Relaxed structures from a DFT study of trisilylamine adsorbed on bare Co(0001)

They can include metastable forms and reference structures, such as a clean host or a free molecule. Learned potentials proposed many of the starting structures, and made any amorphous part.

A slab (Co64H9NSi3, net moment 114.6 μB), relaxed in r2SCAN+rVV10 with the first 32 atoms held:
77
Lattice="9.8533 0 0 -4.9267 8.5332 0 0 0 27" pbc="T T F"
Co 0 1.422 5
Co 2.463 1.422 5
Co 4.927 1.422 5
Co 7.39 1.422 5
Co -1.232 3.555 5
Co 1.232 3.555 5
Co 3.695 3.555 5
Co 6.158 3.555 5
Co -2.463 5.689 5
Co 0 5.689 5
Co 2.463 5.689 5
Co 4.927 5.689 5
Co -3.695 7.822 5
Co -1.232 7.822 5
Co 1.232 7.822 5
Co 3.695 7.822 5
Co 1.232 0.711 7.001
Co 3.695 0.711 7.001
Co 6.158 0.711 7.001
Co 8.622 0.711 7.001
Co 0 2.844 7.001
Co 2.463 2.844 7.001
Co 4.927 2.844 7.001
Co 7.39 2.844 7.001
Co -1.232 4.978 7.001
Co 1.232 4.978 7.001
Co 3.695 4.978 7.001
Co 6.158 4.978 7.001
Co -2.463 7.111 7.001
Co 0 7.111 7.001
Co 2.463 7.111 7.001
Co 4.927 7.111 7.001
Co 4.895 1.437 9.042
Co 3.658 3.579 9.043
Co 2.435 5.709 9.042
Co 4.899 5.708 9.046
Co -3.727 7.843 9.045
Co 3.657 7.844 9.045
Co -0.036 1.45 9.067
Co 2.43 1.444 9.053
Co 7.351 1.442 9.056
Co -1.267 3.566 9.102
Co 1.171 3.57 9.086
Co 6.137 3.579 9.062
Co -2.504 5.715 9.089
Co -0.024 5.713 9.093
Co -1.262 7.822 9.082
Co 1.184 7.832 9.063
Co 1.214 0.742 10.962
Co 6.121 0.716 10.971
Co 8.591 0.716 10.963
Co 3.675 0.751 10.973
Co 2.479 2.843 10.998
Co 4.879 2.832 10.959
Co -1.26 4.999 10.998
Co 1.249 4.97 11.041
Co 3.68 4.999 10.979
Co 6.066 4.984 11.028
Co 2.438 7.12 10.956
Co 4.898 7.129 10.954
Co -2.524 7.19 11.05
Co -0.004 2.81 11.092
Co 7.319 2.812 11.056
Co 0.008 7.148 11.112
H 2.468 4.344 11.986
H 7.479 2.474 12.586
H 5.769 5.246 12.571
H -2.963 7.274 12.573
H 0.326 7.107 12.672
H -0.06 2.686 12.816
Si 6.986 4.101 12.918
Si 0.186 4.264 12.919
Si -1.347 6.806 12.948
N -1.387 5.038 13.226
H 1.008 4.381 14.149
H 6.369 3.711 14.212
H -1.359 7.516 14.252

A slab (Co64H9NSi3, net moment 100 μB), relaxed in rev-vdW-DF2 with the first 32 atoms held:
77
Lattice="9.8918 0 0 -4.9459 8.5665 0 0 0 27.1053" pbc="T T F"
Co 0 1.428 5.019
Co 2.473 1.428 5.019
Co 4.946 1.428 5.019
Co 7.419 1.428 5.019
Co -1.237 3.569 5.019
Co 1.237 3.569 5.019
Co 3.709 3.569 5.019
Co 6.182 3.569 5.019
Co -2.473 5.711 5.019
Co 0 5.711 5.019
Co 2.473 5.711 5.019
Co 4.946 5.711 5.019
Co -3.709 7.853 5.019
Co -1.237 7.853 5.019
Co 1.237 7.853 5.019
Co 3.709 7.853 5.019
Co 1.237 0.714 7.028
Co 3.709 0.714 7.028
Co 6.182 0.714 7.028
Co 8.656 0.714 7.028
Co 0 2.855 7.028
Co 2.473 2.855 7.028
Co 4.946 2.855 7.028
Co 7.419 2.855 7.028
Co -1.237 4.997 7.028
Co 1.237 4.997 7.028
Co 3.709 4.997 7.028
Co 6.182 4.997 7.028
Co -2.473 7.139 7.028
Co 0 7.139 7.028
Co 2.473 7.139 7.028
Co 4.946 7.139 7.028
Co 3.707 3.572 9.044
Co 3.706 7.857 9.042
Co 0.002 1.429 9.054
Co 2.478 1.429 9.053
Co 4.943 1.428 9.071
Co 7.425 1.43 9.079
Co -1.239 3.563 9.062
Co 1.23 3.569 9.052
Co 6.195 3.559 9.056
Co -2.47 5.712 9.056
Co 0.002 5.713 9.054
Co 2.473 5.71 9.052
Co 4.949 5.711 9.067
Co 1.237 7.847 9.073
Co -3.707 7.85 9.063
Co -1.224 7.86 9.069
Co 1.233 0.72 10.999
Co 6.18 0.711 11.01
Co 0.009 2.858 10.987
Co 2.453 2.873 10.974
Co 4.919 2.892 11.026
Co -1.244 4.992 10.981
Co 1.241 4.982 10.981
Co 3.701 4.997 11.028
Co 6.187 5.012 11.004
Co -2.49 7.127 10.989
Co 2.491 7.118 11.042
Co 4.956 7.14 11.031
Co 3.636 0.707 11.057
Co 8.684 0.706 11.058
Co 7.427 2.905 11.082
Co -0.05 7.082 11.064
H -0.005 0.041 12.006
H 4.919 4.223 11.995
H 3.645 6.423 12
H 3.45 0.516 12.669
H 7.296 3.132 12.71
H -0.321 7.032 12.675
Si 7.71 1.534 12.904
Si 4.65 1.659 12.875
Si 1.267 7.509 12.881
N 6.131 0.71 13.202
H 8.464 1.595 14.195
H 4.201 2.291 14.155
H 1.583 6.813 14.167

A slab (Co64H9NSi3, net moment 103.2 μB), relaxed in vdW-DF2 with the first 32 atoms held:
77
Lattice="10.2031 0 0 -5.1016 8.8362 0 0 0 27.9585" pbc="T T F"
Co 0 1.472 5.178
Co 2.55 1.472 5.178
Co 5.102 1.472 5.178
Co 7.652 1.472 5.178
Co -1.276 3.681 5.178
Co 1.276 3.681 5.178
Co 3.826 3.681 5.178
Co 6.377 3.681 5.178
Co -2.55 5.891 5.178
Co 0 5.891 5.178
Co 2.55 5.891 5.178
Co 5.102 5.891 5.178
Co -3.826 8.1 5.178
Co -1.276 8.1 5.178
Co 1.276 8.1 5.178
Co 3.826 8.1 5.178
Co 1.276 0.736 7.249
Co 3.826 0.736 7.249
Co 6.377 0.736 7.249
Co 8.928 0.736 7.249
Co 0 2.945 7.249
Co 2.55 2.945 7.249
Co 5.102 2.945 7.249
Co 7.652 2.945 7.249
Co -1.276 5.155 7.249
Co 1.276 5.155 7.249
Co 3.826 5.155 7.249
Co 6.377 5.155 7.249
Co -2.55 7.363 7.249
Co 0 7.363 7.249
Co 2.55 7.363 7.249
Co 5.102 7.363 7.249
Co -0.002 1.464 9.341
Co 2.566 1.464 9.342
Co -1.279 3.673 9.34
Co 1.281 3.679 9.314
Co 3.841 3.673 9.342
Co -2.545 5.888 9.34
Co 0.006 5.898 9.341
Co 2.557 5.897 9.341
Co 5.108 5.886 9.339
Co -3.819 8.097 9.339
Co 5.095 1.476 9.359
Co 7.671 1.476 9.358
Co 6.382 3.651 9.384
Co -1.246 8.111 9.384
Co 1.282 8.082 9.358
Co 3.809 8.11 9.384
Co 1.28 0.729 11.315
Co 6.383 0.733 11.276
Co 0.036 2.961 11.305
Co 2.523 2.962 11.305
Co 1.28 5.116 11.306
Co -1.275 5.154 11.312
Co 3.835 5.154 11.315
Co 6.382 5.175 11.331
Co -2.567 7.349 11.331
Co 5.128 7.348 11.33
Co 3.754 0.743 11.446
Co 9.007 0.743 11.445
Co 5.06 3.005 11.446
Co 7.702 3.003 11.443
Co -0.025 7.292 11.443
Co 2.585 7.292 11.445
H 9.11 0.502 13.049
H 2.845 7.322 13.049
H 3.663 0.494 13.051
H 5.23 3.208 13.05
H 7.551 3.2 13.057
H -0.271 7.324 13.057
Si 4.821 1.635 13.373
Si 7.947 1.633 13.381
Si 1.284 7.765 13.382
N 6.384 0.733 13.536
H 4.283 1.946 14.721
H 8.487 1.935 14.73
H 1.293 7.147 14.731

The free adsorbate (H9NSi3), relaxed in rev-vdW-DF2:
13
H9NSi3
Si -0.566 -1.616 -0.335
H 0.592 -2.538 -0.148
H -1.074 -1.737 -1.732
H -1.664 -2.009 0.597
Si -1.092 1.352 -0.138
N 0.001 0 -0.003
Si 1.659 0.264 0.471
H -2.419 0.808 -0.55
H -1.234 2.068 1.164
H -0.621 2.332 -1.161
H 2.607 -0.189 -0.589
H 1.828 1.73 0.691
H 1.985 -0.465 1.732

The free adsorbate (H9NSi3), relaxed in vdW-DF2:
13
H9NSi3
Si -0.569 -1.628 -0.337
H 0.575 -2.549 -0.142
H -1.068 -1.755 -1.726
H -1.666 -2.012 0.582
Si -1.103 1.361 -0.137
N 0.002 0 -0.005
Si 1.673 0.268 0.471
H -2.42 0.826 -0.553
H -1.25 2.064 1.158
H -0.634 2.342 -1.143
H 2.614 -0.188 -0.578
H 1.847 1.723 0.685
H 1.998 -0.452 1.724

A slab (Co64H9NSi3, net moment 100.4 μB), relaxed in rev-vdW-DF2 with the first 32 atoms held:
77
Lattice="9.8918 0 0 -4.9459 8.5665 0 0 0 27.1053" pbc="T T F"
Co 0 1.428 5.019
Co 2.473 1.428 5.019
Co 4.946 1.428 5.019
Co 7.419 1.428 5.019
Co -1.237 3.569 5.019
Co 1.237 3.569 5.019
Co 3.709 3.569 5.019
Co 6.182 3.569 5.019
Co -2.473 5.711 5.019
Co 0 5.711 5.019
Co 2.473 5.711 5.019
Co 4.946 5.711 5.019
Co -3.709 7.853 5.019
Co -1.237 7.853 5.019
Co 1.237 7.853 5.019
Co 3.709 7.853 5.019
Co 1.237 0.714 7.028
Co 3.709 0.714 7.028
Co 6.182 0.714 7.028
Co 8.656 0.714 7.028
Co 0 2.855 7.028
Co 2.473 2.855 7.028
Co 4.946 2.855 7.028
Co 7.419 2.855 7.028
Co -1.237 4.997 7.028
Co 1.237 4.997 7.028
Co 3.709 4.997 7.028
Co 6.182 4.997 7.028
Co -2.473 7.139 7.028
Co 0 7.139 7.028
Co 2.473 7.139 7.028
Co 4.946 7.139 7.028
Co 2.474 5.71 9.037
Co 4.946 5.72 9.032
Co -3.715 7.854 9.04
Co 0 1.432 9.054
Co 2.477 1.424 9.056
Co 4.946 1.426 9.055
Co 7.421 1.426 9.054
Co -1.235 3.557 9.085
Co 1.224 3.566 9.075
Co 3.713 3.572 9.05
Co 6.2 3.571 9.07
Co -2.471 5.713 9.063
Co 0.01 5.711 9.081
Co -1.227 7.833 9.083
Co 1.235 7.844 9.056
Co 3.708 7.856 9.064
Co 1.246 0.715 10.999
Co 3.715 0.723 11
Co 6.177 0.703 10.986
Co 8.654 0.697 10.981
Co 2.514 2.831 10.998
Co 4.934 2.841 10.99
Co -1.248 5.002 10.997
Co 1.285 4.97 11.048
Co 3.729 5.008 11.001
Co 6.148 4.994 11.04
Co 2.478 7.131 10.978
Co 4.944 7.142 11.031
Co 0.026 2.796 11.06
Co 7.381 2.798 11.064
Co -2.487 7.174 11.06
Co 0.045 7.16 11.097
H 2.51 4.353 11.986
H 4.976 5.665 12.018
H -3.666 7.862 12.019
H 7.482 2.547 12.686
H -0.045 2.566 12.697
H 0.332 7.12 12.709
Si 7.071 4.146 12.894
Si 0.283 4.174 12.901
Si -1.297 6.755 12.913
N -1.269 4.978 13.231
H 1.073 4.133 14.17
H 6.288 4.056 14.166
H -1.571 7.465 14.2

A slab (Co64H9NSi3, net moment 103.3 μB), relaxed in vdW-DF2 with the first 32 atoms held:
77
Lattice="10.2031 0 0 -5.1016 8.8362 0 0 0 27.9585" pbc="T T F"
Co 0 1.472 5.178
Co 2.55 1.472 5.178
Co 5.102 1.472 5.178
Co 7.652 1.472 5.178
Co -1.276 3.681 5.178
Co 1.276 3.681 5.178
Co 3.826 3.681 5.178
Co 6.377 3.681 5.178
Co -2.55 5.891 5.178
Co 0 5.891 5.178
Co 2.55 5.891 5.178
Co 5.102 5.891 5.178
Co -3.826 8.1 5.178
Co -1.276 8.1 5.178
Co 1.276 8.1 5.178
Co 3.826 8.1 5.178
Co 1.276 0.736 7.249
Co 3.826 0.736 7.249
Co 6.377 0.736 7.249
Co 8.928 0.736 7.249
Co 0 2.945 7.249
Co 2.55 2.945 7.249
Co 5.102 2.945 7.249
Co 7.652 2.945 7.249
Co -1.276 5.155 7.249
Co 1.276 5.155 7.249
Co 3.826 5.155 7.249
Co 6.377 5.155 7.249
Co -2.55 7.363 7.249
Co 0 7.363 7.249
Co 2.55 7.363 7.249
Co 5.102 7.363 7.249
Co 2.555 1.471 9.336
Co 5.106 1.465 9.325
Co 7.653 1.479 9.35
Co 3.829 3.684 9.328
Co 2.555 5.887 9.331
Co 5.115 5.885 9.337
Co -3.816 8.096 9.336
Co 1.265 8.086 9.347
Co 3.827 8.098 9.334
Co 0 1.477 9.35
Co -1.276 3.661 9.38
Co 1.253 3.681 9.384
Co 6.398 3.686 9.359
Co -2.564 5.897 9.371
Co 0.019 5.898 9.375
Co -1.27 8.073 9.375
Co 1.284 0.748 11.314
Co 6.367 0.726 11.317
Co 8.922 0.712 11.319
Co 3.834 0.766 11.322
Co 2.6 2.916 11.347
Co 5.079 2.908 11.305
Co -1.269 5.16 11.291
Co 3.839 5.168 11.332
Co 2.553 7.355 11.314
Co 5.086 7.374 11.308
Co 0.033 2.879 11.443
Co 7.607 2.892 11.443
Co 1.315 5.117 11.442
Co 6.306 5.134 11.414
Co -2.584 7.439 11.434
Co 0.04 7.399 11.487
H 2.605 4.455 12.315
H 6.135 5.365 13.016
H -2.924 7.435 13.013
H 7.78 2.704 13.053
H 0.271 7.309 13.102
H -0.057 2.872 13.273
Si 7.314 4.259 13.382
Si 0.231 4.41 13.355
Si -1.347 7.003 13.385
N -1.375 5.205 13.584
H 1.014 4.551 14.61
H 6.732 3.923 14.705
H -1.37 7.671 14.708
